Relaxed surfaces of Ga2ZnLi4 (R3m)

Miller indices refer to the conventional cell with roughly a = 4.4 Å, c = 18.6 Å. A slab's termination, or an adsorbate's site, needn't be the most stable one. Unless it was free, the lattice is the bulk crystal's, which may come from another functional.

A (10-11) slab (8 Ga, 16 Li and 4 Zn atoms), relaxed in r2SCAN with the first 12 atoms held:
28
Lattice="4.3877 0 0 -2.1938 6.2568 0 0 0 28.402" pbc="T T F"
Li 2.194 5.79 11.303
Zn 2.194 3.287 11.821
Ga 2.194 0.759 12.343
Ga 0 4.499 12.864
Li 0 1.982 13.384
Li 2.194 5.599 13.93
Li 2.194 2.973 14.472
Li 2.194 0.302 15.025
Zn 0 4.056 15.542
Ga 0 1.528 16.065
Ga 2.194 5.268 16.585
Li 2.194 2.752 17.105
Li 2.194 1.618 7.08
Li 0 4.901 7.415
Zn 0 2.489 8.387
Ga 0 0.037 8.502
Ga 2.194 3.769 8.87
Li 2.194 1.246 9.676
Li 0 4.789 10.129
Li 0 2.158 10.91
Li 2.194 0.15 17.548
Li 0 3.782 18.262
Li 0 1.029 18.749
Zn 2.194 4.785 19.501
Ga 2.194 2.256 19.887
Ga 0 6.079 20.127
Li 0 3.647 21.001
Li 0 0.604 21.394

A (10-11) slab (16 Ga, 32 Li and 8 Zn atoms), relaxed in r2SCAN with the first 26 atoms held:
56
Lattice="6.6303 0 0 2.9036 8.2811 0 0 0 28.9447" pbc="T T F"
Li 6.189 0.155 11.303
Li 7.641 4.295 11.303
Zn 3.827 0.983 11.821
Zn 5.279 5.123 11.821
Ga 1.442 1.819 12.343
Ga 2.894 5.96 12.343
Ga 5.697 2.652 12.864
Ga 7.149 6.792 12.864
Li 3.322 3.485 13.384
Li 4.774 7.625 13.384
Li 6.009 0.218 13.93
Li 7.461 4.358 13.93
Li 3.532 1.086 14.472
Li 4.984 5.227 14.472
Li 1.011 1.97 15.025
Li 2.463 6.111 15.025
Zn 5.279 2.798 15.542
Zn 6.731 6.939 15.542
Ga 2.894 3.635 16.065
Ga 4.346 7.775 16.065
Ga 5.697 0.327 16.585
Ga 7.149 4.468 16.585
Li 3.322 1.16 17.105
Li 4.774 5.3 17.105
Li 0.831 2.034 17.651
Li 2.282 6.174 17.651
Li 3.693 5.686 7.132
Li 6.362 2.387 7.43
Li 7.56 6.688 7.424
Zn 3.877 3.256 8.373
Zn 5.278 7.496 8.381
Ga 1.594 4.26 8.582
Ga 2.903 8.122 8.634
Ga 5.817 4.935 8.712
Ga 4.327 0.803 8.943
Li 1.915 1.666 9.44
Li 3.482 5.752 9.734
Li 5.985 2.581 10.148
Li 7.457 6.658 10.137
Li 3.455 3.371 10.907
Li 4.957 7.632 10.911
Li 4.973 2.922 18.21
Li 6.424 7.029 18.24
Li 3.904 7.964 18.732
Li 2.446 3.761 18.809
Zn 5.259 0.496 19.223
Zn 6.712 4.597 19.36
Ga 4.283 5.514 19.743
Ga 2.88 1.276 20.017
Ga 7.12 2.08 20.272
Ga 8.647 6.347 20.272
Li 4.873 3.226 20.911
Li 6.274 6.726 20.948
Li 3.85 7.97 21.34
Li 1.885 3.982 21.467
Li 4.974 0.553 21.73

A (0001) slab (6 Ga, 12 Li and 3 Zn atoms), relaxed in r2SCAN with the first 11 atoms held:
21
Lattice="4.3877 0 0 -2.1938 3.7998 0 0 0 31.6916" pbc="T T F"
Ga 2.194 1.267 11.419
Li 0 0 12.407
Li 0 2.533 13.157
Zn 2.194 1.267 14.001
Ga 0 0 14.977
Li 0 2.533 15.838
Li 2.194 1.267 16.557
Ga 0 0 17.547
Li 0 2.533 18.534
Li 2.194 1.267 19.284
Zn 0 0 20.128
Li 0 0 7.129
Zn 0 2.533 8.142
Ga 2.194 1.267 8.609
Li 0 0 9.747
Li 0 2.533 10.602
Ga 0 2.533 21.083
Li 2.194 1.267 21.955
Li 0 0 22.836
Ga 0 2.533 23.634
Li 2.194 1.267 24.814

A (20-25) slab (14 Ga, 28 Li and 7 Zn atoms), relaxed in r2SCAN with the first 20 atoms held:
49
Lattice="4.3877 0 0 -2.1938 13.7942 0 0 0 26.7676" pbc="T T F"
Ga 0 7.76 11.076
Li 0 12.848 11.298
Zn 2.194 4.028 11.579
Li 2.194 9.219 11.748
Li 0 0.274 12.094
Ga 0 5.477 12.256
Li 0 10.467 12.529
Ga 2.194 1.735 12.764
Li 2.194 6.823 12.986
Zn 2.194 11.798 13.267
Li 0 3.194 13.436
Li 0 8.043 13.781
Ga 0 13.246 13.944
Li 2.194 4.442 14.217
Ga 2.194 9.504 14.452
Li 0 0.798 14.674
Zn 0 5.773 14.955
Li 0 10.963 15.124
Li 2.194 2.019 15.469
Ga 2.194 7.221 15.632
Li 0 4.555 6.949
Li 2.194 1.177 7.493
Ga 2.194 6.094 7.812
Li 0 7.536 8.007
Zn 0 2.359 8.506
Li 0 12.144 8.577
Ga 2.194 3.727 8.667
Li 2.194 8.794 9.135
Ga 2.194 13.788 9.277
Li 0 5.069 9.585
Zn 0 10.019 10.04
Li 2.194 1.469 10.091
Ga 2.194 11.421 10.284
Li 2.194 6.304 10.459
Li 0 2.681 11.016
Li 2.194 12.342 15.959
Li 0 8.627 16.245
Ga 0 3.483 16.263
Li 2.194 4.926 16.757
Zn 0 13.605 16.922
Li 2.194 9.991 17.077
Ga 0 1.209 17.214
Li 0 6.283 17.653
Ga 0 11.22 18.015
Li 2.194 2.374 18.194
Zn 2.194 7.774 18.21
Li 2.194 12.892 18.7
Ga 0 8.861 18.859
Li 2.194 10.051 19.798

A (11-20) slab (10 Ga, 20 Li and 5 Zn atoms), relaxed in r2SCAN:
35
Lattice="6.6303 0 0 -2.9036 7.0231 0 0 0 22.8354" pbc="T T F"
Li -0.946 5.22 6.813
Li 4.656 1.809 6.919
Li 0.677 2.887 7.039
Li 3.088 4.22 7.041
Ga 1.392 6.153 7.084
Ga 6.601 0.008 7.16
Zn 2.331 0.778 7.279
Ga -1.457 3.528 9.01
Ga 2.799 2.573 9.145
Zn 0.939 4.482 9.177
Li 4.538 0.567 9.296
Li 0.418 1.552 9.286
Li 3.269 5.486 9.297
Li -0.85 6.375 9.366
Ga 6.616 0 11.418
Zn 2.396 0.993 11.418
Li 4.779 2.021 11.418
Li 0.676 3.038 11.418
Li 3.079 4.003 11.418
Li -1.063 4.944 11.418
Ga 1.325 6.025 11.418
Li 4.538 0.567 13.54
Li 0.418 1.552 13.549
Li 3.269 5.486 13.538
Li -0.85 6.375 13.469
Ga 2.799 2.573 13.691
Zn 0.939 4.482 13.659
Ga -1.457 3.528 13.826
Zn 2.331 0.778 15.557
Ga 6.601 0.008 15.676
Li 0.677 2.887 15.797
Li 3.088 4.22 15.795
Ga 1.392 6.153 15.751
Li 4.656 1.809 15.917
Li -0.946 5.22 16.022
